Relaxed surfaces of U4Ru7Ge6 (Im-3m)

Miller indices refer to the conventional cell with roughly a = 8.3 Å. A slab's termination, or an adsorbate's site, needn't be the most stable one. Unless it was free, the lattice is the bulk crystal's, which may come from another functional.

A (111) slab with N added as an adsorbate (18 Ge, 1 N, 21 Ru and 12 U atoms, net moment 13.5 μB), relaxed in RPBE with the first 18 atoms held:
52
Lattice="11.8398 0 0 5.9199 10.2536 0 0 0 21.7497" pbc="T T F"
Ge 5.92 1.277 7.222
Ge 4.066 4.488 7.222
Ge 7.774 4.488 7.222
U 11.84 6.836 7.636
Ru 0 0 7.662
Ge 11.84 2.423 7.652
Ge 8.019 9.042 7.652
Ge 15.661 9.042 7.652
U 2.963 1.711 7.798
U 8.877 1.711 7.798
Ru 10.244 4.357 7.85
Ru 13.436 4.357 7.85
Ru 8.896 6.693 7.85
Ru 14.784 6.693 7.85
U 5.92 6.832 7.798
Ru 10.491 9.457 7.85
Ru 13.188 9.457 7.85
Ru 5.92 3.418 8.877
Ge 11.84 4.773 9.808
Ge 10.046 7.852 9.827
Ge 13.634 7.852 9.828
U 11.84 0.013 10.083
Ru 10.387 2.547 10.068
Ru 13.293 2.547 10.068
U 2.96 5.096 10.091
U 8.88 5.096 10.09
Ru 7.392 7.743 10.088
Ru 16.288 7.743 10.088
Ru 8.856 10.236 10.079
U 11.84 10.218 10.098
Ru 14.824 10.236 10.079
Ge 5.92 5.52 10.323
Ge 4.155 2.376 10.378
Ge 7.685 2.376 10.378
Ru 11.84 6.812 11.384
Ru 4.546 0.802 12.31
Ru 7.294 0.802 12.31
Ge 1.956 1.155 12.3
Ge 9.884 1.155 12.3
Ru 2.945 3.578 12.276
Ru 8.895 3.578 12.276
Ru 4.386 5.95 12.32
Ru 7.454 5.95 12.32
Ge 5.92 8.087 12.318
U 11.84 3.499 12.364
U 8.913 8.595 12.365
U 14.767 8.595 12.365
U 5.92 3.718 12.739
Ge 9.927 5.794 12.961
Ge 13.753 5.794 12.961
Ge 11.84 8.935 12.98
N 5.92 1.904 13.44

A (111) slab with N added as an adsorbate (18 Ge, 1 N, 21 Ru and 12 U atoms, net moment 13.7 μB), relaxed in RPBE with the first 33 atoms held:
52
Lattice="11.8398 0 0 5.9199 10.2536 0 0 0 21.7497" pbc="T T F"
Ge 9.966 5.754 6.294
Ge 13.714 5.754 6.294
Ge 11.84 9 6.294
U 5.92 3.418 6.717
Ru 4.549 0.789 6.943
Ru 7.291 0.789 6.943
Ge 1.937 1.119 6.924
Ge 9.902 1.119 6.924
U 11.84 3.447 6.879
Ru 2.958 3.545 6.943
Ru 8.882 3.545 6.943
Ru 4.329 5.92 6.943
Ru 7.511 5.92 6.943
Ge 5.92 8.016 6.924
U 8.905 8.53 6.879
U 14.775 8.53 6.879
Ru 11.84 6.836 7.867
Ge 4.088 2.36 8.877
Ge 7.752 2.36 8.877
Ge 5.92 5.534 8.877
U 0 0 9.165
Ru 2.96 0 9.165
U 5.92 0 9.165
Ru 8.88 0 9.165
Ru 1.48 2.563 9.165
Ru 10.36 2.563 9.165
U 2.96 5.127 9.165
U 8.88 5.127 9.165
Ru 4.44 7.69 9.165
Ru 7.4 7.69 9.165
Ge 11.84 4.72 9.452
Ge 10.007 7.894 9.452
Ge 13.672 7.894 9.452
Ru 5.914 3.415 10.407
Ru 10.25 4.355 11.41
Ru 13.486 4.357 11.384
Ru 8.897 6.7 11.41
Ru 14.803 6.732 11.432
Ru 10.516 9.501 11.384
Ru 13.232 9.454 11.432
U 3.005 1.735 11.46
U 8.912 1.747 11.457
Ge 11.858 2.444 11.533
U 5.969 6.844 11.457
Ge 8.045 9.047 11.533
Ru 0.046 0.026 11.589
Ge 15.718 9.075 11.584
U 12.067 6.967 11.815
Ge 5.965 1.282 12.036
Ge 4.093 4.525 12.036
Ge 7.728 4.462 12.041
N 10.515 6.071 12.563

A (111) slab with N2 added as an adsorbate (18 Ge, 2 N, 21 Ru and 12 U atoms, net moment 15.7 μB), relaxed in RPBE with the first 18 atoms held:
53
Lattice="11.8398 0 0 5.9199 10.2536 0 0 0 21.7497" pbc="T T F"
Ge 5.92 1.277 7.222
Ge 4.066 4.488 7.222
Ge 7.774 4.488 7.222
U 11.84 6.836 7.636
Ru 0 0 7.662
Ge 11.84 2.423 7.652
Ge 8.019 9.042 7.652
Ge 15.661 9.042 7.652
U 2.963 1.711 7.798
U 8.877 1.711 7.798
Ru 10.244 4.357 7.85
Ru 13.436 4.357 7.85
Ru 8.896 6.693 7.85
Ru 14.784 6.693 7.85
U 5.92 6.832 7.798
Ru 10.491 9.457 7.85
Ru 13.188 9.457 7.85
Ru 5.92 3.418 8.877
Ge 11.84 4.783 9.823
Ge 10.062 7.862 9.823
Ge 13.618 7.862 9.823
U 0 0 10.074
U 5.92 0.011 10.099
Ru 10.391 2.542 10.079
Ru 13.289 2.542 10.079
U 2.969 5.121 10.099
U 8.871 5.121 10.099
Ru 7.397 7.727 10.079
Ru 16.283 7.727 10.079
Ru 8.846 10.237 10.079
Ru 14.833 10.237 10.079
Ge 4.126 2.382 10.351
Ge 7.714 2.382 10.351
Ge 5.92 5.49 10.351
Ru 11.84 6.836 11.448
Ru 4.543 0.796 12.293
Ru 7.297 0.796 12.293
Ge 1.939 1.119 12.32
Ge 9.901 1.12 12.32
Ru 2.961 3.536 12.293
Ru 8.879 3.536 12.293
Ru 4.338 5.922 12.293
Ru 7.502 5.922 12.293
Ge 5.92 8.015 12.32
U 11.84 3.441 12.358
U 8.9 8.533 12.358
U 14.78 8.533 12.358
U 5.92 3.418 12.624
Ge 9.946 5.742 12.971
Ge 13.734 5.742 12.971
Ge 11.84 9.023 12.971
N 5.919 3.418 15.238
N 5.919 3.417 16.354

A (111) slab with N2 added as an adsorbate (18 Ge, 2 N, 21 Ru and 12 U atoms, net moment 15.7 μB), relaxed in RPBE with the first 33 atoms held:
53
Lattice="11.8398 0 0 5.9199 10.2536 0 0 0 21.7497" pbc="T T F"
Ge 9.966 5.754 6.294
Ge 13.714 5.754 6.294
Ge 11.84 9 6.294
U 5.92 3.418 6.717
Ru 4.549 0.789 6.943
Ru 7.291 0.789 6.943
Ge 1.937 1.119 6.924
Ge 9.902 1.119 6.924
U 11.84 3.447 6.879
Ru 2.958 3.545 6.943
Ru 8.882 3.545 6.943
Ru 4.329 5.92 6.943
Ru 7.511 5.92 6.943
Ge 5.92 8.016 6.924
U 8.905 8.53 6.879
U 14.775 8.53 6.879
Ru 11.84 6.836 7.867
Ge 4.088 2.36 8.877
Ge 7.752 2.36 8.877
Ge 5.92 5.534 8.877
U 0 0 9.165
Ru 2.96 0 9.165
U 5.92 0 9.165
Ru 8.88 0 9.165
Ru 1.48 2.563 9.165
Ru 10.36 2.563 9.165
U 2.96 5.127 9.165
U 8.88 5.127 9.165
Ru 4.44 7.69 9.165
Ru 7.4 7.69 9.165
Ge 11.84 4.72 9.452
Ge 10.007 7.894 9.452
Ge 13.672 7.894 9.452
Ru 5.92 3.418 10.451
Ru 10.241 4.354 11.401
Ru 13.439 4.354 11.401
Ru 8.891 6.693 11.401
Ru 14.789 6.692 11.401
Ru 10.489 9.461 11.401
Ru 13.189 9.461 11.401
U 2.963 1.712 11.452
U 8.875 1.712 11.452
U 5.919 6.831 11.452
Ru 11.839 0.001 11.586
Ge 11.84 2.424 11.597
Ge 8.018 9.042 11.597
Ge 15.66 9.042 11.597
U 11.839 6.836 11.677
Ge 5.919 1.268 12.035
Ge 4.058 4.493 12.035
Ge 7.782 4.494 12.035
N 11.811 6.857 14.32
N 11.797 6.868 15.434

A (111) slab (18 Ge, 21 Ru and 12 U atoms, net moment 15.6 μB), relaxed in RPBE with the first 33 atoms held:
51
Lattice="11.8398 0 0 5.9199 10.2536 0 0 0 21.7497" pbc="T T F"
Ge 9.966 5.754 6.294
Ge 13.714 5.754 6.294
Ge 11.84 9 6.294
U 5.92 3.418 6.717
Ru 4.549 0.789 6.943
Ru 7.291 0.789 6.943
Ge 1.937 1.119 6.924
Ge 9.902 1.119 6.924
U 11.84 3.447 6.879
Ru 2.958 3.545 6.943
Ru 8.882 3.545 6.943
Ru 4.329 5.92 6.943
Ru 7.511 5.92 6.943
Ge 5.92 8.016 6.924
U 8.905 8.53 6.879
U 14.775 8.53 6.879
Ru 11.84 6.836 7.867
Ge 4.088 2.36 8.877
Ge 7.752 2.36 8.877
Ge 5.92 5.534 8.877
U 0 0 9.165
Ru 2.96 0 9.165
U 5.92 0 9.165
Ru 8.88 0 9.165
Ru 1.48 2.563 9.165
Ru 10.36 2.563 9.165
U 2.96 5.127 9.165
U 8.88 5.127 9.165
Ru 4.44 7.69 9.165
Ru 7.4 7.69 9.165
Ge 11.84 4.72 9.452
Ge 10.007 7.894 9.452
Ge 13.672 7.894 9.452
Ru 5.92 3.418 10.455
Ru 10.244 4.356 11.402
Ru 13.435 4.355 11.402
Ru 8.894 6.695 11.402
Ru 14.786 6.694 11.402
Ru 10.489 9.457 11.402
Ru 13.19 9.457 11.402
U 2.965 1.712 11.451
U 8.875 1.712 11.451
U 5.92 6.83 11.451
Ru 0 0 11.587
Ge 11.84 2.423 11.598
U 11.839 6.836 11.616
Ge 8.017 9.043 11.598
Ge 15.662 9.042 11.598
Ge 5.92 1.263 12.036
Ge 4.054 4.495 12.036
Ge 7.786 4.495 12.036
